Relaxed crystal structures

BaCd2Ge2 (I4/mmm), relaxed in r2SCAN+rVV10:
{"group": "I4/mmm", "cell": {"a": 4.713, "c": 11.098}, "sites": [["Ba", "2a", 0, 0, 0], ["Cd", "4d", 0, 0.5, 0.25], ["Ge", "4e", 0, 0, 0.3859]]}

PdCdAs (F-43m), relaxed in r2SCAN+rVV10:
{"group": "F-43m", "cell": {"a": 6.162}, "sites": [["Cd", "4a", 0, 0, 0], ["As", "4b", 0.5, 0.5, 0.5], ["Pd", "4c", 0.25, 0.25, 0.25]]}

Mg5CdAs (P4/mmm), relaxed in r2SCAN+rVV10:
{"group": "P4/mmm", "cell": {"a": 4.479, "c": 7.571}, "sites": [["Mg", "1a", 0, 0, 0], ["Cd", "1c", 0.5, 0.5, 0], ["Mg", "4i", 0, 0.5, 0.2685], ["As", "1b", 0, 0, 0.5]]}

BaMg3Cd2 (P6/mmm), relaxed in PBEsol:
{"group": "P6/mmm", "cell": {"a": 6.198, "c": 4.819}, "sites": [["Ba", "1a", 0, 0, 0], ["Cd", "2c", "1/3", "2/3", 0], ["Mg", "3g", 0.5, 0, 0.5]]}

Pd5CdAs (P4/mmm), relaxed in r2SCAN+rVV10:
{"group": "P4/mmm", "cell": {"a": 3.979, "c": 7.097}, "sites": [["Cd", "1a", 0, 0, 0], ["Pd", "1c", 0.5, 0.5, 0], ["Pd", "4i", 0, 0.5, 0.2913], ["As", "1b", 0, 0, 0.5]]}

Pd5CdAs (P4/mmm), relaxed in r2SCAN+rVV10:
{"group": "P4/mmm", "cell": {"a": 3.988, "c": 7.007}, "sites": [["Pd", "1a", 0, 0, 0], ["Cd", "1c", 0.5, 0.5, 0], ["Pd", "4i", 0, 0.5, 0.2892], ["As", "1b", 0, 0, 0.5]]}

MgCdAs (F-43m), relaxed in PBEsol:
{"group": "F-43m", "cell": {"a": 6.536}, "sites": [["Mg", "4a", 0, 0, 0], ["Cd", "4b", 0.5, 0.5, 0.5], ["As", "4c", 0.25, 0.25, 0.25]]}

BaMg4Cd4 (I4/mmm), relaxed in r2SCAN+rVV10:
{"group": "I4/mmm", "cell": {"a": 4.746, "c": 20.073}, "sites": [["Ba", "2a", 0, 0, 0], ["Cd", "4e", 0, 0, 0.4284], ["Mg", "8g", 0, 0.5, 0.1572], ["Cd", "4e", 0, 0, 0.247]]}

BaMg4Cd4 (I4/mmm), relaxed in PBEsol:
{"group": "I4/mmm", "cell": {"a": 4.664, "c": 20.484}, "sites": [["Ba", "2a", 0, 0, 0], ["Cd", "4e", 0, 0, 0.4299], ["Mg", "8g", 0, 0.5, 0.156], ["Cd", "4e", 0, 0, 0.2474]]}

BaMg2Cd4 (I4/mmm), relaxed in r2SCAN+rVV10:
{"group": "I4/mmm", "cell": {"a": 7.635, "c": 5.933}, "sites": [["Ba", "2a", 0, 0, 0], ["Mg", "4d", 0, 0.5, 0.25], ["Cd", "8h", 0.3091, 0.3091, 0]]}
